Relaxed structures: P21/c Ag2SiS3(001) on Fd-3m Ge(100)

2 cells of Ag2SiS3(001) on 5 of Ge(100), with [1-10] along [01-3]; the film is strained by −4.0% and −4.3% in the plane and +5.8% along its normal. The learned potential PET-MAD placed the film on the substrate, for up to three pairs of terminations. DFT then relaxed up to 6 Å on each side of the interface, with the rest of the substrate held and the rest of the film rigid, and the same atoms of each slab alone.

The interface (32 Ag, 80 Ge, 10 H, 48 S and 16 Si atoms), relaxed in r2SCAN+rVV10:
186
Lattice="4.0008 8.0016 0 -8.0016 4.0008 0 0 0 60.48" pbc="T T F"
H -2.807 2.016 6.917
H -1.188 2.007 6.922
H -6.807 6.016 6.917
H -5.189 6.008 6.922
H -2.807 6.016 6.917
H -1.188 6.008 6.922
H 1.194 6.016 6.917
H 2.812 6.008 6.922
H -2.807 10.017 6.917
H -1.188 10.009 6.922
Ge -3.996 2.009 7.861
Ge 0.005 2.009 7.861
Ge -3.996 6.01 7.861
Ge 0.005 6.01 7.861
Ge -3.996 10.011 7.861
Ge 0.003 0.008 9.239
Ge -3.997 4.009 9.239
Ge 0.003 4.009 9.239
Ge -3.997 8.01 9.239
Ge 0.003 8.01 9.239
Ge -5.998 4.005 10.648
Ge -1.997 4.005 10.648
Ge 2.004 4.005 10.648
Ge -1.997 8.006 10.648
Ge 2.004 8.006 10.648
Ge -1.999 2.005 12.069
Ge -6 6.005 12.069
Ge -1.999 6.005 12.069
Ge 2.001 6.005 12.069
Ge -2 10.006 12.069
Ge -4.001 2 13.485
Ge 0 2 13.485
Ge -4.001 6.001 13.485
Ge 0 6.001 13.485
Ge -4.001 10.002 13.485
Ge 0 0 14.9
Ge -4.001 4.001 14.9
Ge 0 4.001 14.9
Ge -4.001 8.002 14.9
Ge 0 8.002 14.9
Ge -6.001 4.001 16.314
Ge -2 4.001 16.314
Ge 2 4.001 16.314
Ge -2 8.002 16.314
Ge 2 8.002 16.314
Ge -2 2 17.729
Ge -6.001 6.001 17.729
Ge -2 6.001 17.729
Ge 2 6.001 17.729
Ge -2 10.002 17.729
Ge -4.001 2 19.143
Ge 0 2 19.143
Ge -4.001 6.001 19.143
Ge 0 6.001 19.143
Ge -4.001 10.002 19.143
Ge 0 0 20.558
Ge -4.001 4.001 20.558
Ge 0 4.001 20.558
Ge -4.001 8.002 20.558
Ge 0 8.002 20.558
Ge -6.001 4.001 21.972
Ge -2 4.001 21.972
Ge 2 4.001 21.972
Ge -2 8.002 21.972
Ge 2 8.002 21.972
Ge -2 2 23.387
Ge -6.001 6.001 23.387
Ge -2 6.001 23.387
Ge 2 6.001 23.387
Ge -2 10.002 23.387
Ge 0.003 2.058 24.79
Ge -3.996 5.937 24.82
Ge -0.006 6.105 24.792
Ge -4.005 9.906 24.761
Ge -4.001 2.014 24.858
Ge -3.996 11.954 26.024
Ge -0.029 4.126 26.166
Ge -4.002 7.916 26.239
Ge -3.973 3.993 26.342
Ge -0.041 8.041 26.333
Ge 2.106 7.991 27.538
Ge -6.109 3.949 27.573
Ge 1.954 3.994 27.604
Ge -1.913 4.064 27.735
Ge -2.082 7.957 27.791
Ge -6.849 5.95 28.725
Ge -1.343 1.954 28.901
Ge 2.468 6.017 28.948
Ge -2.84 10.013 28.958
Ge -1.535 6.031 29.246
Ag 0.494 6.697 30.631
Ag -3.059 2.31 30.675
Ag -5.438 6.709 30.732
Ag -7.34 4.652 30.902
S -3.214 5.509 30.978
S -1.545 10.571 30.996
S 0.573 4.115 31.446
S 2.595 7.462 31.757
S -3.991 8.619 32.344
Si -2.965 6.737 32.722
Si -2.015 9.388 32.735
S -0.947 7.507 32.809
S -2.143 2.668 33.101
Si -0.025 3.286 33.231
Si -1.299 0.698 33.437
S -7.219 5.303 33.599
Ag 2.387 5.447 34.054
Ag -3.936 3.682 34.616
S -3.767 6.116 34.564
S -1.897 10.215 34.664
S 0.256 4.439 34.941
S 1.91 7.767 35.112
Ag -1.821 5.243 36.075
Ag -5.871 7.211 36.145
Ag 0.13 9.211 36.145
Ag -3.821 11.244 36.075
S -2.548 3.122 37.355
S -6.941 5.284 37.384
S -0.94 7.284 37.384
S -4.548 9.123 37.355
Ag -1.361 1.02 37.859
Ag -3.362 7.021 37.859
S 0.405 4.503 38.812
S -1.596 10.504 38.812
Si -3.618 3.298 39.147
Si 2.384 5.299 39.147
Si -6.13 4.572 39.175
Si -0.129 6.572 39.175
S -4.15 5.367 39.508
S 1.851 7.368 39.508
Ag -0.382 2.855 40.463
Ag -2.383 8.856 40.463
S -2.804 2.587 40.936
S -4.805 8.588 40.936
S -7.198 4.753 40.967
S -1.197 6.753 40.967
Ag -1.921 4.626 42.245
Ag -5.869 6.656 42.175
Ag 0.132 8.656 42.175
Ag -3.922 10.627 42.245
S 0.28 3.908 43.455
S -3.94 5.544 43.472
S 2.061 7.545 43.472
S -1.72 9.909 43.455
Ag -6.035 4.311 43.947
Ag -0.033 6.311 43.947
S -2.521 2.59 44.911
S -4.521 8.591 44.911
Si -0.445 3.112 45.251
Si -3.74 6.609 45.261
Si 2.261 8.609 45.261
Si -2.445 9.113 45.251
S 0.336 1.128 45.603
S -1.665 7.13 45.603
Ag -4.151 3.401 46.569
Ag 1.85 5.402 46.569
S -0.248 4.171 47.042
S -2.248 10.173 47.042
S -4.469 5.807 47.053
S 1.532 7.808 47.053
Ag -2.265 5.094 48.268
Ag -6.316 7.063 48.338
Ag -0.314 9.063 48.338
Ag -4.266 11.096 48.268
S -3.023 2.974 49.557
S -7.41 5.152 49.63
S -1.409 7.152 49.63
S -5.023 8.975 49.557
Ag -3.841 6.852 49.958
Ag 2.16 8.852 49.958
S -0.085 4.361 51.011
S -2.085 10.362 51.011
Si -4.098 3.128 51.352
Si -6.604 4.423 51.43
Si 1.903 5.128 51.352
Si -0.602 6.423 51.43
S -4.608 5.225 51.631
S 1.393 7.226 51.631
Ag -0.936 2.471 52.446
Ag -2.937 8.472 52.446
S -3.34 2.379 53.156
S -5.34 8.38 53.156
S -7.428 4.731 53.331
S -1.426 6.731 53.331
Ag -2.52 4.632 53.505
Ag -4.52 10.633 53.505

The strained slab of P21/c Ag2SiS3(001) alone (32 Ag, 48 S and 16 Si atoms), relaxed in r2SCAN+rVV10:
96
Lattice="4.0008 8.0016 0 -8.0016 4.0008 0 0 0 35.84" pbc="T T F"
Ag -5.379 7.002 6.593
Ag 0.618 8.998 6.592
S 0.501 4.06 6.81
S -1.502 10.06 6.812
S -3.358 5.69 6.984
S 2.639 7.687 6.983
Ag -5.379 4.362 7.676
Ag 0.618 6.362 7.681
S -2.073 2.739 8.483
S -4.074 8.74 8.49
Si 0.006 3.311 8.706
Si -1.995 9.313 8.709
Si -1.228 0.754 8.783
Si -3.228 6.755 8.786
S -7.176 5.344 9.132
S -1.175 7.346 9.138
Ag -3.66 3.567 10.155
Ag 2.337 5.569 10.159
S 0.202 4.37 10.511
S -1.797 10.375 10.512
S -4.005 5.981 10.579
S 1.998 7.985 10.578
Ag -1.82 5.256 11.786
Ag -3.821 11.257 11.786
Ag -5.871 7.224 11.856
Ag 0.13 9.225 11.856
S -2.548 3.135 13.066
S -6.941 5.298 13.095
S -0.94 7.298 13.095
S -4.548 9.137 13.066
Ag -1.361 1.033 13.57
Ag -3.362 7.034 13.57
S 0.405 4.516 14.523
S -1.595 10.518 14.523
Si -3.618 3.312 14.857
Si -6.13 4.585 14.886
Si 2.384 5.312 14.857
Si -0.129 6.586 14.886
S -4.15 5.381 15.219
S 1.851 7.381 15.219
Ag -0.382 2.869 16.174
Ag -2.383 8.87 16.174
S -2.804 2.601 16.647
S -4.805 8.602 16.647
S -7.198 4.766 16.678
S -1.197 6.767 16.678
Ag -5.869 6.67 17.885
Ag 0.132 8.67 17.885
Ag -1.921 4.639 17.956
Ag -3.921 10.641 17.956
S 0.28 3.922 19.165
S -3.94 5.558 19.183
S 2.062 7.558 19.183
S -1.72 9.923 19.165
Ag -6.034 4.325 19.658
Ag -0.033 6.325 19.658
S -2.521 2.603 20.621
S -4.521 8.605 20.621
Si -0.445 3.126 20.961
Si -3.74 6.622 20.971
Si 2.261 8.623 20.971
Si -2.445 9.127 20.961
S 0.336 1.142 21.314
S -1.664 7.143 21.314
Ag -4.151 3.415 22.279
Ag 1.851 5.415 22.279
S -0.248 4.185 22.753
S -4.469 5.821 22.764
S 1.532 7.821 22.764
S -2.248 10.186 22.753
Ag -2.265 5.108 23.979
Ag -6.315 7.076 24.049
Ag -0.314 9.077 24.049
Ag -4.265 11.109 23.979
S -3.022 2.988 25.267
S -7.41 5.165 25.341
S -1.408 7.166 25.341
S -5.023 8.989 25.267
Ag -3.841 6.866 25.668
Ag 2.16 8.866 25.668
S -0.084 4.375 26.722
S -2.085 10.376 26.722
Si -4.098 3.141 27.062
Si -6.603 4.436 27.141
Si 1.903 5.142 27.062
Si -0.602 6.437 27.141
S -4.608 5.239 27.342
S 1.393 7.239 27.342
Ag -0.936 2.485 28.157
Ag -2.936 8.486 28.157
S -3.339 2.393 28.866
S -5.34 8.394 28.866
S -7.427 4.744 29.042
S -1.426 6.745 29.042
Ag -2.52 4.646 29.215
Ag -4.52 10.647 29.215

The interface (32 Ag, 80 Ge, 10 H, 48 S and 16 Si atoms), relaxed in r2SCAN+rVV10:
186
Lattice="4.0008 8.0016 0 -8.0016 4.0008 0 0 0 60.48" pbc="T T F"
H -2.807 2.016 6.961
H -1.188 2.007 6.966
H -6.807 6.016 6.961
H -5.189 6.008 6.966
H -2.807 6.016 6.961
H -1.188 6.008 6.966
H 1.194 6.016 6.961
H 2.812 6.008 6.966
H -2.807 10.017 6.961
H -1.188 10.009 6.966
Ge -3.996 2.009 7.905
Ge 0.005 2.009 7.905
Ge -3.996 6.01 7.905
Ge 0.005 6.01 7.905
Ge -3.996 10.011 7.905
Ge 0.003 0.008 9.282
Ge -3.997 4.009 9.282
Ge 0.003 4.009 9.282
Ge -3.997 8.01 9.282
Ge 0.003 8.01 9.282
Ge -5.998 4.005 10.691
Ge -1.997 4.005 10.691
Ge 2.004 4.005 10.691
Ge -1.997 8.006 10.691
Ge 2.004 8.006 10.691
Ge -1.999 2.005 12.112
Ge -6 6.005 12.112
Ge -1.999 6.005 12.112
Ge 2.001 6.005 12.112
Ge -2 10.006 12.112
Ge -4.001 2 13.529
Ge 0 2 13.529
Ge -4.001 6.001 13.529
Ge 0 6.001 13.529
Ge -4.001 10.002 13.529
Ge 0 0 14.944
Ge -4.001 4.001 14.944
Ge 0 4.001 14.944
Ge -4.001 8.002 14.944
Ge 0 8.002 14.944
Ge -6.001 4.001 16.358
Ge -2 4.001 16.358
Ge 2 4.001 16.358
Ge -2 8.002 16.358
Ge 2 8.002 16.358
Ge -2 2 17.773
Ge -6.001 6.001 17.773
Ge -2 6.001 17.773
Ge 2 6.001 17.773
Ge -2 10.002 17.773
Ge -4.001 2 19.187
Ge 0 2 19.187
Ge -4.001 6.001 19.187
Ge 0 6.001 19.187
Ge -4.001 10.002 19.187
Ge 0 0 20.602
Ge -4.001 4.001 20.602
Ge 0 4.001 20.602
Ge -4.001 8.002 20.602
Ge 0 8.002 20.602
Ge -6.001 4.001 22.016
Ge -2 4.001 22.016
Ge 2 4.001 22.016
Ge -2 8.002 22.016
Ge 2 8.002 22.016
Ge -2 2 23.431
Ge -6.001 6.001 23.431
Ge -2 6.001 23.431
Ge 2 6.001 23.431
Ge -2 10.002 23.431
Ge -0.009 1.905 24.845
Ge 0.001 5.941 24.8
Ge -3.994 6.122 24.808
Ge -4.007 2.03 24.883
Ge -3.982 9.993 24.902
Ge 0.057 3.92 26.166
Ge -4.008 4.166 26.191
Ge 0.025 7.913 26.226
Ge -4.021 8.016 26.392
Ge -3.966 11.963 26.377
Ge -1.947 4.138 27.532
Ge 1.928 4.014 27.738
Ge 1.968 7.785 27.741
Ge -5.916 4.228 27.759
Ge -1.928 7.959 27.789
Ge -2.641 2.042 28.48
Ge -1.035 10.145 28.582
Ge -1.012 5.796 29.142
Ge -6.578 6.096 29.241
Ge 1.519 5.896 29.282
Ag -0.832 1.703 30.349
Ag -1.588 8.169 30.421
Ag -3.729 2.935 30.78
S -4.968 6.531 31.043
S -1.508 4.357 31.138
S -3.335 9.989 31.185
S 0.974 8.452 31.445
Ag 2.379 4.987 31.495
S 0.235 1.086 32.645
Si -5.676 5.625 32.828
S -1.802 7.224 32.92
Si -2.961 11.057 32.897
S -4.86 3.623 32.994
Si -1.089 5.188 33.052
Si 0.327 7.663 33.234
S 0.995 5.593 33.491
Ag -1.311 1.885 34.355
Ag -3.596 8.029 34.477
S -5.534 6.564 34.704
S -1.846 4.253 34.754
S -3.633 10.458 34.807
S 0.538 8.745 34.989
Ag 0.463 3.591 36.054
Ag -3.587 5.559 36.124
Ag 2.414 7.56 36.124
Ag -1.537 9.592 36.054
S -0.264 1.47 37.333
S -2.264 7.471 37.333
S -4.657 3.632 37.362
S 1.344 5.633 37.362
Ag -1.078 5.369 37.837
Ag -3.078 11.37 37.837
S -5.313 6.852 38.791
S 0.688 8.852 38.791
Si -1.334 1.647 39.125
Si -3.334 7.648 39.125
Si -3.846 2.92 39.153
Si 2.155 4.92 39.153
S -1.866 3.716 39.486
S -3.867 9.717 39.486
Ag -6.1 5.204 40.442
Ag -0.099 7.205 40.442
S -0.52 0.935 40.914
S -4.914 3.101 40.946
S 1.087 5.101 40.946
S -2.521 6.936 40.914
Ag 0.363 2.974 42.224
Ag -3.585 5.004 42.153
Ag 2.416 7.005 42.153
Ag -1.637 8.975 42.224
S -5.438 6.257 43.433
S 0.564 8.258 43.433
S -1.656 3.892 43.451
S -3.656 9.894 43.451
Ag -3.751 2.659 43.926
Ag 2.251 4.66 43.926
S -0.237 0.938 44.889
S -2.237 6.939 44.889
Si -1.456 4.957 45.239
Si -6.162 5.461 45.229
Si -0.161 7.462 45.229
Si -3.456 10.958 45.239
S -5.382 3.477 45.582
S 0.62 5.478 45.582
Ag -1.867 1.75 46.547
Ag -3.867 7.751 46.547
S -2.185 4.156 47.031
S -5.965 6.521 47.021
S 0.036 8.521 47.021
S -4.186 10.157 47.031
Ag 0.019 3.443 48.247
Ag -1.981 9.444 48.247
Ag -4.032 5.411 48.317
Ag 1.97 7.411 48.317
S -5.133 3.482 49.536
S 0.868 5.482 49.536
S -0.732 1.347 49.618
S -2.733 7.348 49.618
Ag -1.561 5.209 49.933
Ag -3.561 11.21 49.933
S -5.774 6.699 50.998
S 0.228 8.699 50.998
Si -4.369 2.744 51.343
Si 1.632 4.745 51.343
Si -1.823 1.54 51.408
Si -3.823 7.541 51.408
S -2.387 3.612 51.609
S -4.388 9.614 51.609
Ag -6.768 4.875 52.429
Ag -0.766 6.875 52.429
S -5.399 2.902 53.16
S 0.603 4.902 53.16
S -1.067 1.056 53.3
S -3.067 7.057 53.3
Ag -4.095 4.922 53.488
Ag 1.907 6.923 53.488

The strained slab of P21/c Ag2SiS3(001) alone (32 Ag, 48 S and 16 Si atoms), relaxed in r2SCAN+rVV10:
96
Lattice="4.0008 8.0016 0 -8.0016 4.0008 0 0 0 35.84" pbc="T T F"
Ag 0.868 3.209 6.589
Ag -1.132 9.21 6.589
S -1.253 4.272 6.811
S -3.253 10.273 6.811
S -4.869 6.377 6.969
S 1.133 8.377 6.969
Ag -3.018 2.785 7.672
Ag -5.019 8.786 7.672
S 0.271 1.129 8.486
S -1.729 7.13 8.486
Si -0.947 5.122 8.704
Si -2.948 11.123 8.704
Si -5.63 5.638 8.778
Si 0.371 7.639 8.778
S -4.881 3.634 9.129
S 1.12 5.634 9.129
Ag -1.344 1.908 10.155
Ag -3.344 7.909 10.155
S -1.704 4.322 10.502
S -3.704 10.323 10.502
S -5.464 6.688 10.584
S 0.537 8.688 10.584
Ag 0.495 3.576 11.788
Ag -1.505 9.578 11.788
Ag -3.555 5.545 11.858
Ag 2.446 7.545 11.858
S -0.232 1.456 13.067
S -4.625 3.618 13.097
S 1.376 5.618 13.097
S -2.232 7.457 13.067
Ag -1.046 5.354 13.571
Ag -3.046 11.356 13.571
S -5.281 6.837 14.524
S 0.72 8.838 14.524
Si -1.302 1.632 14.859
Si -3.814 2.905 14.887
Si 2.187 4.906 14.887
Si -3.302 7.633 14.859
S -1.834 3.701 15.22
S -3.834 9.702 15.22
Ag -6.068 5.19 16.176
Ag -0.067 7.19 16.176
S -0.488 0.921 16.648
S -2.489 6.922 16.648
S -4.882 3.086 16.68
S 1.119 5.087 16.68
Ag -3.553 4.99 17.887
Ag 2.448 6.99 17.887
Ag 0.395 2.959 17.957
Ag -1.605 8.961 17.957
S -1.624 3.878 19.185
S -5.405 6.243 19.167
S 0.596 8.243 19.167
S -3.624 9.879 19.185
Ag -3.718 2.645 19.66
Ag 2.283 4.645 19.66
S -0.205 0.923 20.623
S -2.205 6.925 20.623
Si -1.424 4.942 20.973
Si -6.13 5.447 20.963
Si -0.129 7.447 20.963
Si -3.424 10.944 20.973
S -5.349 3.463 21.316
S 0.652 5.463 21.316
Ag -1.835 1.735 22.281
Ag -3.835 7.736 22.281
S -2.153 4.141 22.765
S -5.933 6.506 22.755
S 0.068 8.506 22.755
S -4.154 10.142 22.765
Ag 0.051 3.428 23.981
Ag -1.949 9.429 23.981
Ag -3.999 5.396 24.051
Ag 2.002 7.397 24.051
S -5.101 3.467 25.27
S 0.9 5.467 25.27
S -0.7 1.332 25.352
S -2.7 7.333 25.352
Ag -1.529 5.194 25.667
Ag -3.529 11.196 25.667
S -5.742 6.684 26.732
S 0.26 8.684 26.732
Si -1.791 1.525 27.142
Si -4.337 2.73 27.077
Si 1.664 4.73 27.077
Si -3.791 7.527 27.142
S -2.355 3.598 27.343
S -4.356 9.599 27.343
Ag -6.736 4.86 28.163
Ag -0.734 6.86 28.163
S -5.366 2.887 28.894
S 0.635 4.888 28.894
S -1.034 1.041 29.034
S -3.035 7.043 29.034
Ag -4.062 4.908 29.222
Ag 1.939 6.908 29.222
